Relaxed surfaces of PtGeTe (P213)

Miller indices refer to the conventional cell with roughly a = 6.3 Å. A slab's termination, or an adsorbate's site, needn't be the most stable one. Unless it was free, the lattice is the bulk crystal's, which may come from another functional.

A (111) slab (24 Ge, 24 Pt and 24 Te atoms), relaxed in r2SCAN+rVV10 with the first 30 atoms held:
72
Lattice="8.8695 0 0 0 15.3624 0 0 0 25.1229" pbc="T T F"
Te 1.094 3.192 10.751
Te 6.652 5.138 10.751
Te 1.124 7.033 10.751
Te 5.529 10.873 10.751
Te 2.217 12.819 10.751
Te 5.558 14.714 10.751
Ge 7.791 1.938 11.638
Ge 3.296 5.778 11.638
Ge 6.652 7.646 11.638
Ge 3.357 9.619 11.638
Ge 7.73 13.46 11.638
Ge 2.217 15.327 11.638
Te 4.435 2.56 12.537
Te 0 10.242 12.537
Pt 0 0 12.851
Pt 4.435 7.681 12.851
Pt 6.78 3.767 13.06
Pt 2.217 3.988 13.06
Pt 8.742 7.607 13.06
Pt 2.345 11.448 13.06
Pt 6.652 11.67 13.06
Pt 4.307 15.289 13.06
Ge 0 5.121 13.498
Ge 4.435 12.802 13.498
Te 6.652 0.017 14.372
Te 1.124 1.912 14.372
Te 5.529 5.752 14.372
Te 2.217 7.698 14.372
Te 5.558 9.593 14.372
Te 1.094 13.434 14.372
Te 6.047 0.051 7.033
Te 1.696 2.407 7.059
Te 6.095 10.157 7.101
Ge 7.89 3.213 8.037
Ge 3.465 10.764 8.132
Ge 6.62 12.631 8.197
Ge 2.231 4.667 8.334
Ge 8.659 7.605 8.368
Ge 3.821 14.912 8.372
Te 4.437 7.569 8.647
Te 0.127 15.24 8.656
Pt 0.008 5.127 9.256
Pt 4.398 12.739 9.301
Pt 2.415 1.215 9.432
Pt 6.789 1.372 9.359
Pt 6.799 8.893 9.437
Pt 2.238 9.064 9.406
Pt 4.321 5.005 9.503
Pt 8.727 12.718 9.489
Ge 4.552 2.547 9.784
Ge 0.029 10.256 9.802
Ge 2.179 10.2 15.117
Ge 6.637 2.558 15.167
Ge 3.407 4.331 15.185
Ge 3.371 0.671 15.34
Ge 7.771 8.35 15.334
Ge 7.773 12.201 15.316
Pt 0.101 10.279 16.322
Te 4.668 12.91 16.276
Te 0.016 5.052 16.377
Pt 4.568 2.596 16.457
Pt 2.715 6.238 16.539
Pt 4.108 10.297 16.538
Pt 8.572 2.254 16.562
Pt 6.557 6.608 16.596
Pt 2.36 14.111 16.556
Pt 6.99 14.167 16.646
Ge 4.524 7.891 17.011
Ge 0.26 15.221 17.075
Te 1.952 11.625 17.757
Te 6.457 1.208 17.952
Te 4.695 4.965 17.956
